Relaxed structures: Pnma SrNbO3(010) on P63/mmc Mg(0001)

4 cells of SrNbO3(010) on 15 of Mg(0001), with [001] along [7-5-20]; the film is strained by +1.6% and −2.2% in the plane and +0.2% along its normal. The learned potential PET-MAD placed the film on the substrate, for up to three pairs of terminations. DFT then relaxed up to 6 Å on each side of the interface, with the rest of the substrate held and the rest of the film rigid, and the same atoms of each slab alone.

The interface (75 Mg, 24 Nb, 72 O and 24 Sr atoms), relaxed in r2SCAN+rVV10:
195
Lattice="-3.1418 10.8834 0 -10.9962 -2.7208 0 0 0 38.4" pbc="T T F"
Mg -9.425 -1.814 7.692
Mg -10.996 0.907 7.692
Mg -7.854 0.907 7.692
Mg -4.712 0.907 7.692
Mg -1.571 0.907 7.692
Mg -12.567 3.628 7.692
Mg -9.425 3.628 7.692
Mg -6.283 3.628 7.692
Mg -3.142 3.628 7.692
Mg -10.996 6.349 7.692
Mg -7.854 6.349 7.692
Mg -4.713 6.349 7.692
Mg -9.425 9.07 7.692
Mg -6.283 9.07 7.692
Mg -3.142 9.07 7.692
Mg -10.995 -0.908 10.308
Mg -7.853 -0.908 10.308
Mg -4.711 -0.908 10.308
Mg -9.424 1.813 10.308
Mg -6.282 1.813 10.308
Mg -3.14 1.813 10.308
Mg -10.995 4.534 10.308
Mg -7.853 4.534 10.308
Mg -4.711 4.534 10.308
Mg -1.57 4.534 10.308
Mg -12.566 7.255 10.308
Mg -9.424 7.255 10.308
Mg -6.282 7.255 10.308
Mg -3.14 7.255 10.308
Mg -4.711 9.975 10.308
Mg -9.425 -1.814 12.906
Mg -10.996 0.907 12.906
Mg -7.854 0.907 12.906
Mg -4.713 0.907 12.906
Mg -1.571 0.907 12.906
Mg -12.567 3.628 12.906
Mg -9.425 3.628 12.906
Mg -6.283 3.628 12.906
Mg -3.142 3.628 12.906
Mg -10.996 6.349 12.906
Mg -7.854 6.349 12.906
Mg -4.713 6.349 12.906
Mg -9.425 9.07 12.906
Mg -6.283 9.069 12.906
Mg -3.142 9.069 12.906
Mg -3.062 7.208 15.35
Mg -4.695 4.519 15.444
Mg -12.543 7.246 15.434
Mg -6.3 7.326 15.42
Mg -4.778 9.959 15.439
Mg -7.896 -0.912 15.491
Mg -3.184 1.816 15.461
Mg -6.299 1.856 15.493
Mg -10.973 4.501 15.49
Mg -1.534 4.519 15.51
Mg -9.452 7.291 15.456
Mg -11.032 -0.944 15.597
Mg -9.456 1.83 15.586
Mg -7.845 4.589 15.594
Mg -4.78 -0.866 15.777
Mg -4.608 6.467 17.744
Mg -3.164 8.912 17.741
Mg -1.75 0.818 18.016
Mg -7.83 0.89 17.981
Mg -2.986 3.667 18.028
Mg -10.943 6.171 17.997
Mg -7.854 6.586 17.983
Mg -9.65 -2.235 18.331
Mg -6.059 4.046 18.325
Mg -9.029 3.567 18.432
Mg -9.772 9.104 18.426
Mg -10.738 0.579 18.458
Mg -4.924 1.203 18.451
Mg -12.27 3.439 18.51
Mg -6.483 9.211 18.597
Nb -8.71 -0.651 20.55
O -11.628 3.055 20.53
O -5.955 4.218 20.506
O -12.864 8.46 20.509
Nb -6.953 2.438 20.55
O -8.756 3.515 20.636
O -10.054 9.15 20.639
O -7.183 9.618 20.56
O -10.577 0.342 20.677
Nb -3.22 0.581 20.746
O -5.085 1.451 20.681
Nb -1.459 3.939 20.742
Nb -4.929 5.946 20.745
Nb -2.9 9.443 20.745
Nb -10.451 4.668 20.764
Nb -8.371 7.998 20.762
O -3.227 4.888 20.855
O -4.59 10.506 20.872
O -12.15 5.737 20.955
O -6.667 6.927 20.971
O -3.914 7.703 21.002
O -9.41 6.332 21.123
O -7.833 0.894 21.437
O -2.332 2.259 21.38
Sr -6.021 -0.138 22.649
Sr -0.442 1.259 22.6
Sr -9.654 1.922 22.64
Sr -4.231 3.25 22.605
Sr -7.646 5.227 22.591
Sr -2.182 6.681 22.601
Sr -11.182 7.447 22.579
Sr -5.661 8.72 22.597
O -8.904 -1.065 22.749
O -6.754 2.857 22.747
O -3.456 0.26 22.775
O -12.2 1.539 22.769
O -10.454 4.365 22.769
O -4.955 5.764 22.759
O -8.341 8.304 22.77
O -2.826 9.63 22.759
O -7.967 0.977 24.541
O -2.472 2.34 24.524
O -9.541 6.42 24.52
O -4.037 7.778 24.526
Nb -8.808 -0.801 24.708
O -10.648 0.098 24.695
Nb -3.308 0.557 24.724
O -5.159 1.455 24.697
Nb -6.846 2.596 24.706
Nb -1.349 3.962 24.724
Nb -10.393 4.64 24.734
O -12.224 5.532 24.698
Nb -4.89 6 24.736
O -6.728 6.891 24.69
Nb -8.405 8.034 24.732
Nb -2.909 9.397 24.735
O -6.976 -1.694 24.828
O -1.476 -0.337 24.82
O -8.547 3.738 24.829
O -3.049 5.103 24.829
O -11.242 2.867 25.033
O -5.742 4.217 25.004
O -12.807 8.314 25.008
O -7.312 9.666 25.033
Sr -5.989 -0.123 26.711
Sr -0.491 1.237 26.711
Sr -9.526 1.926 26.699
Sr -4.028 3.286 26.699
Sr -7.56 5.318 26.711
Sr -2.062 6.679 26.711
Sr -11.097 7.367 26.699
Sr -5.599 8.728 26.699
O -8.817 -0.583 26.761
O -3.319 0.777 26.761
O -6.906 2.368 26.759
O -1.408 3.728 26.759
O -10.388 4.859 26.761
O -4.89 6.219 26.761
O -8.477 7.81 26.759
O -2.979 9.17 26.759
O -11.167 2.814 28.522
O -5.669 4.174 28.522
O -12.738 8.256 28.522
O -7.24 9.616 28.522
O -6.946 -1.638 28.67
O -1.448 -0.278 28.67
O -8.517 3.804 28.67
O -3.019 5.164 28.67
Nb -8.828 -0.797 28.786
Nb -3.329 0.563 28.786
Nb -6.865 2.587 28.782
Nb -1.367 3.947 28.782
Nb -10.398 4.645 28.786
Nb -4.9 6.005 28.786
Nb -8.436 8.028 28.782
Nb -2.938 9.389 28.782
O -10.7 0.025 28.867
O -5.202 1.386 28.867
O -12.271 5.467 28.867
O -6.773 6.827 28.867
O -8.042 1.011 28.987
O -2.544 2.371 28.987
O -9.613 6.452 28.987
O -4.115 7.813 28.987
Sr -6.125 -0.213 30.644
Sr -0.627 1.147 30.644
Sr -9.775 1.973 30.616
Sr -4.277 3.334 30.616
Sr -7.696 5.228 30.644
Sr -2.198 6.589 30.644
Sr -11.346 7.415 30.616
Sr -5.848 8.775 30.616
O -8.784 -1.068 30.774
O -3.286 0.293 30.774
O -6.792 2.875 30.77
O -1.294 4.236 30.77
O -10.355 4.374 30.774
O -4.857 5.734 30.774
O -8.363 8.317 30.77
O -2.865 9.677 30.77

The strained slab of Pnma SrNbO3(010) alone (24 Nb, 72 O and 24 Sr atoms), relaxed in r2SCAN+rVV10:
120
Lattice="-3.1418 10.8834 0 -10.9962 -2.7208 0 0 0 24" pbc="T T F"
O -11.403 2.944 6.903
O -5.905 4.304 6.903
O -12.974 8.385 6.903
O -7.476 9.746 6.903
Nb -8.859 -0.819 7.124
O -10.618 0.219 7.131
Nb -3.361 0.541 7.124
O -5.12 1.58 7.131
Nb -6.886 2.627 7.124
O -8.653 3.624 7.076
Nb -1.388 3.987 7.124
Nb -10.43 4.622 7.124
O -3.155 4.985 7.076
O -12.189 5.661 7.131
Nb -4.932 5.983 7.124
O -6.691 7.021 7.131
Nb -8.457 8.068 7.124
O -10.224 9.066 7.076
Nb -2.959 9.429 7.125
O -4.726 10.426 7.076
O -7.874 0.906 7.21
O -2.375 2.266 7.21
O -9.444 6.348 7.21
O -3.946 7.708 7.21
Sr -6.122 -0.108 8.917
Sr -0.624 1.252 8.917
Sr -9.64 1.914 8.906
Sr -4.142 3.275 8.905
Sr -7.693 5.333 8.917
Sr -2.195 6.694 8.917
Sr -11.211 7.356 8.905
Sr -5.713 8.716 8.906
O -8.885 -0.982 9.047
O -3.387 0.378 9.047
O -6.811 2.782 9.046
O -1.313 4.142 9.046
O -10.456 4.46 9.047
O -4.958 5.82 9.047
O -8.382 8.224 9.046
O -2.884 9.584 9.046
O -8.037 1.009 10.851
O -2.539 2.369 10.851
O -9.608 6.45 10.851
O -4.11 7.811 10.851
O -10.699 0.049 10.998
O -5.201 1.41 10.998
O -12.27 5.491 10.998
O -6.772 6.851 10.998
O -6.97 -1.652 11.126
Nb -8.833 -0.796 11.059
O -1.472 -0.291 11.126
Nb -3.336 0.565 11.059
Nb -6.863 2.596 11.059
O -8.54 3.79 11.126
Nb -1.365 3.957 11.059
Nb -10.404 4.646 11.059
O -3.042 5.151 11.126
Nb -4.906 6.006 11.059
Nb -8.434 8.038 11.059
Nb -2.936 9.399 11.059
O -11.213 2.842 11.266
O -5.715 4.202 11.266
O -12.783 8.283 11.266
O -7.285 9.644 11.266
Sr -6.004 -0.12 13.032
Sr -0.506 1.24 13.032
Sr -9.541 1.929 13.021
Sr -4.043 3.289 13.021
Sr -7.575 5.321 13.032
Sr -2.077 6.682 13.032
Sr -11.112 7.37 13.021
Sr -5.614 8.731 13.021
O -8.832 -0.58 13.083
O -3.334 0.78 13.083
O -6.921 2.371 13.081
O -1.423 3.731 13.081
O -10.403 4.862 13.083
O -4.905 6.222 13.083
O -8.492 7.812 13.081
O -2.994 9.173 13.081
O -11.182 2.817 14.843
O -5.684 4.177 14.843
O -12.753 8.259 14.843
O -7.255 9.619 14.843
O -6.961 -1.635 14.991
O -1.463 -0.275 14.991
O -8.532 3.807 14.991
O -3.034 5.167 14.991
Nb -8.843 -0.794 15.107
Nb -3.344 0.566 15.107
Nb -6.88 2.59 15.104
Nb -1.382 3.95 15.104
Nb -10.413 4.648 15.107
Nb -4.915 6.008 15.107
Nb -8.451 8.031 15.104
Nb -2.953 9.392 15.104
O -10.715 0.028 15.189
O -5.217 1.389 15.189
O -12.286 5.47 15.189
O -6.788 6.83 15.189
O -8.057 1.014 15.308
O -2.559 2.374 15.308
O -9.628 6.455 15.308
O -4.13 7.816 15.308
Sr -9.79 1.976 16.938
Sr -4.292 3.336 16.938
Sr -11.361 7.418 16.938
Sr -5.863 8.778 16.938
Sr -6.14 -0.211 16.965
Sr -0.642 1.15 16.965
Sr -7.711 5.231 16.965
Sr -2.213 6.591 16.965
O -8.799 -1.065 17.096
O -3.301 0.295 17.096
O -6.807 2.878 17.092
O -1.309 4.239 17.092
O -10.37 4.377 17.096
O -4.872 5.737 17.096
O -8.378 8.32 17.092
O -2.88 9.68 17.092

The interface (75 Mg, 24 Nb, 72 O and 24 Sr atoms), relaxed in r2SCAN+rVV10:
195
Lattice="-3.1418 10.8834 0 -10.9962 -2.7208 0 0 0 38.4" pbc="T T F"
Mg -9.425 -1.814 7.189
Mg -10.996 0.907 7.189
Mg -7.854 0.907 7.189
Mg -4.712 0.907 7.189
Mg -1.571 0.907 7.189
Mg -12.567 3.628 7.189
Mg -9.425 3.628 7.189
Mg -6.283 3.628 7.189
Mg -3.142 3.628 7.189
Mg -10.996 6.349 7.189
Mg -7.854 6.349 7.189
Mg -4.713 6.349 7.189
Mg -9.425 9.07 7.189
Mg -6.283 9.07 7.189
Mg -3.142 9.07 7.189
Mg -10.995 -0.908 9.805
Mg -7.853 -0.908 9.805
Mg -4.711 -0.908 9.805
Mg -9.424 1.813 9.805
Mg -6.282 1.813 9.805
Mg -3.14 1.813 9.805
Mg -10.995 4.534 9.805
Mg -7.853 4.534 9.805
Mg -4.711 4.534 9.805
Mg -1.57 4.534 9.805
Mg -12.566 7.255 9.805
Mg -9.424 7.255 9.805
Mg -6.282 7.255 9.805
Mg -3.14 7.255 9.805
Mg -4.711 9.975 9.805
Mg -9.425 -1.814 12.402
Mg -10.996 0.907 12.402
Mg -7.854 0.907 12.402
Mg -4.713 0.907 12.402
Mg -1.571 0.907 12.402
Mg -12.567 3.628 12.402
Mg -9.425 3.628 12.402
Mg -6.283 3.628 12.402
Mg -3.142 3.628 12.402
Mg -10.996 6.349 12.402
Mg -7.854 6.349 12.402
Mg -4.713 6.349 12.402
Mg -9.425 9.07 12.402
Mg -6.283 9.069 12.402
Mg -3.142 9.069 12.402
Mg -4.691 -0.912 14.931
Mg -3.122 1.815 14.948
Mg -10.987 4.519 14.949
Mg -1.565 4.533 14.94
Mg -9.411 7.239 14.932
Mg -10.998 -0.92 15
Mg -7.885 -0.888 14.987
Mg -9.415 1.822 14.999
Mg -6.307 1.82 14.98
Mg -7.857 4.548 15.004
Mg -4.723 4.543 14.978
Mg -12.581 7.273 14.979
Mg -6.293 7.263 15.02
Mg -3.153 7.259 14.976
Mg -4.727 9.975 15.004
Mg -4.705 0.889 17.422
Mg -10.977 6.353 17.43
Mg -9.405 9.059 17.383
Mg -10.994 0.908 17.521
Mg -12.552 3.626 17.493
Mg -3.132 3.615 17.489
Mg -9.42 3.617 17.648
Mg -6.251 3.631 17.579
Mg -4.698 6.343 17.609
Mg -3.125 9.044 17.563
Mg -9.408 -1.831 17.717
Mg -7.829 0.899 17.721
Mg -1.559 0.909 17.657
Mg -7.871 6.342 17.695
Mg -6.287 9.088 17.71
Sr -4.172 1.465 20.845
Sr -2.496 5.021 20.838
Sr -11.265 5.512 20.845
Sr -9.539 9.092 20.832
Sr -10.098 0.326 21.025
Sr -7.585 3.417 21.041
Sr -3.662 10.217 21.039
Sr -6.133 7.108 21.055
O -6.657 1.042 21.161
O -11.03 2.697 21.173
O -1.662 2.688 21.186
O -5.037 3.786 21.182
O -8.691 6.759 21.179
O -2.739 7.844 21.168
O -12.106 7.855 21.177
O -7.065 9.477 21.165
O -8.016 -0.872 22.737
O -2.568 0.518 22.733
O -9.636 4.599 22.728
O -4.091 5.932 22.747
O -10.796 -1.529 22.828
O -6.867 5.27 22.845
O -8.835 1.863 22.889
O -4.904 8.665 22.91
Nb -7.027 0.834 23.011
Nb -1.589 2.228 23.024
Nb -10.629 2.898 23.019
Nb -5.075 4.223 23.028
Nb -8.657 6.31 23.019
Nb -3.098 7.639 23.023
Nb -12.143 8.307 23.017
Nb -6.702 9.699 23.016
O -5.293 -0.17 23.257
O -3.341 3.224 23.347
O -12.362 3.92 23.273
O -10.405 7.307 23.333
O -6.135 2.573 23.449
O -11.529 1.156 23.455
O -13.203 6.658 23.451
O -7.603 7.959 23.457
O -7.248 0.637 25.049
O -12.17 8.625 25.05
Sr -9.798 0.183 25.082
Sr -4.279 1.508 25.063
O -1.604 1.909 25.052
O -10.437 3.103 25.052
Sr -7.825 3.554 25.091
O -5.104 4.544 25.054
Sr -2.353 4.94 25.055
Sr -11.343 5.597 25.063
O -8.676 5.991 25.051
Sr -5.874 6.986 25.082
O -3.324 7.44 25.054
Sr -9.424 9.021 25.052
O -6.513 9.906 25.052
Sr -3.899 10.355 25.09
O -11.408 1.078 26.872
O -5.91 2.438 26.872
O -12.978 6.52 26.872
O -7.48 7.88 26.872
O -8.75 2.046 27.004
O -3.252 3.407 27.004
O -10.321 7.488 27.004
O -4.823 8.848 27.004
O -10.919 -1.712 27.128
O -5.421 -0.352 27.128
Nb -7.078 0.847 27.073
Nb -1.58 2.207 27.073
Nb -10.62 2.892 27.074
O -12.49 3.729 27.128
Nb -5.122 4.252 27.074
O -6.992 5.09 27.128
Nb -8.649 6.288 27.073
Nb -3.151 7.649 27.073
Nb -12.191 8.334 27.074
Nb -6.693 9.694 27.074
O -8.261 -0.738 27.272
O -2.763 0.623 27.272
O -9.832 4.704 27.272
O -4.334 6.064 27.272
O -7.038 1.009 29.086
O -1.54 2.37 29.086
O -10.667 2.723 29.087
O -5.169 4.084 29.087
O -8.608 6.451 29.086
O -3.11 7.812 29.086
O -12.238 8.165 29.087
O -6.74 9.525 29.087
Sr -9.87 0.158 29.191
Sr -4.372 1.518 29.191
Sr -7.928 3.582 29.184
Sr -2.43 4.942 29.184
Sr -11.441 5.599 29.191
Sr -5.943 6.96 29.191
Sr -9.499 9.024 29.184
Sr -4.001 10.384 29.184
O -10.838 -1.526 30.978
O -8.09 -0.853 30.965
O -5.34 -0.166 30.978
O -2.592 0.507 30.965
Nb -7.111 0.874 31.022
O -8.879 1.868 31.028
Nb -1.613 2.234 31.022
Nb -10.653 2.872 31.022
O -3.381 3.228 31.028
O -12.409 3.916 30.978
Nb -5.155 4.232 31.022
O -9.661 4.589 30.965
O -6.911 5.276 30.978
O -4.163 5.949 30.965
Nb -8.682 6.315 31.022
O -10.45 7.309 31.028
Nb -3.183 7.676 31.022
Nb -12.224 8.314 31.022
O -4.952 8.67 31.028
Nb -6.726 9.674 31.022
O -11.632 1.192 31.229
O -6.134 2.553 31.229
O -13.203 6.634 31.229
O -7.705 7.994 31.229

The strained slab of Pnma SrNbO3(010) alone (24 Nb, 72 O and 24 Sr atoms), relaxed in r2SCAN+rVV10:
120
Lattice="-3.1418 10.8834 0 -10.9962 -2.7208 0 0 0 24" pbc="T T F"
O -6.948 1.128 6.936
O -1.453 2.487 6.937
O -10.743 2.599 6.936
O -5.241 3.962 6.936
O -8.519 6.581 6.936
O -3.026 7.94 6.936
O -12.317 8.054 6.936
O -6.813 9.415 6.936
Sr -9.971 0.229 7.009
Sr -4.47 1.591 7.01
Sr -7.807 3.511 6.993
Sr -2.312 4.87 6.993
Sr -11.545 5.681 7.009
Sr -6.043 7.041 7.009
Sr -9.381 8.96 6.994
Sr -3.887 10.32 6.994
O -9.83 4.703 8.641
O -4.333 6.063 8.645
O -8.261 -0.738 8.651
O -2.763 0.622 8.654
O -10.926 -1.715 8.858
O -5.428 -0.355 8.857
Nb -7.086 0.846 8.88
O -8.747 2.058 8.934
Nb -1.588 2.207 8.881
Nb -10.621 2.896 8.875
O -3.248 3.419 8.936
O -12.496 3.727 8.85
Nb -5.123 4.256 8.876
O -6.998 5.087 8.851
Nb -8.657 6.287 8.877
O -10.319 7.499 8.932
Nb -3.159 7.648 8.878
Nb -12.193 8.338 8.878
O -4.821 8.86 8.936
Nb -6.695 9.698 8.88
O -11.407 1.077 9.197
O -5.908 2.437 9.197
O -12.976 6.518 9.197
O -7.479 7.879 9.197
O -7.176 0.631 10.906
O -1.677 1.992 10.906
O -10.566 3.117 10.904
Sr -7.812 3.56 10.944
O -5.068 4.476 10.905
Sr -2.313 4.92 10.944
O -8.747 6.072 10.904
O -3.248 7.433 10.905
O -12.136 8.557 10.906
Sr -9.384 9 10.944
O -6.639 9.918 10.907
Sr -3.885 10.361 10.945
Sr -9.767 0.167 10.97
Sr -4.269 1.528 10.97
Sr -11.338 5.609 10.971
Sr -5.84 6.969 10.97
O -11.412 1.079 12.731
O -5.914 2.439 12.731
O -12.983 6.52 12.731
O -7.485 7.881 12.731
Nb -7.083 0.847 12.933
O -8.754 2.047 12.863
Nb -1.585 2.208 12.933
Nb -10.625 2.893 12.934
O -3.256 3.407 12.863
Nb -5.127 4.253 12.934
Nb -8.654 6.289 12.933
O -10.325 7.489 12.863
Nb -3.156 7.65 12.933
Nb -12.196 8.335 12.934
O -4.827 8.849 12.863
Nb -6.697 9.695 12.934
O -10.923 -1.711 12.987
O -5.425 -0.351 12.987
O -12.494 3.73 12.987
O -6.996 5.091 12.987
O -8.266 -0.737 13.132
O -2.768 0.623 13.132
O -9.836 4.705 13.132
O -4.338 6.065 13.132
O -7.042 1.01 14.946
O -1.544 2.371 14.946
O -10.671 2.724 14.946
O -5.173 4.084 14.946
O -8.613 6.452 14.946
O -3.115 7.812 14.946
O -12.242 8.166 14.946
O -6.744 9.526 14.946
Sr -7.933 3.583 15.043
Sr -2.435 4.943 15.043
Sr -9.504 9.024 15.043
Sr -4.005 10.385 15.043
Sr -9.874 0.159 15.05
Sr -4.376 1.519 15.05
Sr -11.445 5.6 15.05
Sr -5.947 6.961 15.05
O -10.843 -1.525 16.838
O -8.094 -0.852 16.825
O -5.345 -0.165 16.838
O -2.596 0.508 16.825
O -12.414 3.917 16.838
O -9.665 4.59 16.825
O -6.915 5.277 16.838
O -4.167 5.95 16.825
Nb -7.115 0.874 16.881
O -8.883 1.869 16.888
Nb -1.617 2.235 16.881
Nb -10.658 2.873 16.882
O -3.385 3.229 16.888
Nb -5.16 4.233 16.882
Nb -8.686 6.316 16.881
O -10.454 7.31 16.888
Nb -3.188 7.676 16.881
Nb -12.229 8.314 16.882
O -4.956 8.671 16.888
Nb -6.731 9.675 16.882
O -11.637 1.193 17.089
O -6.139 2.553 17.089
O -13.208 6.635 17.089
O -7.71 7.995 17.089
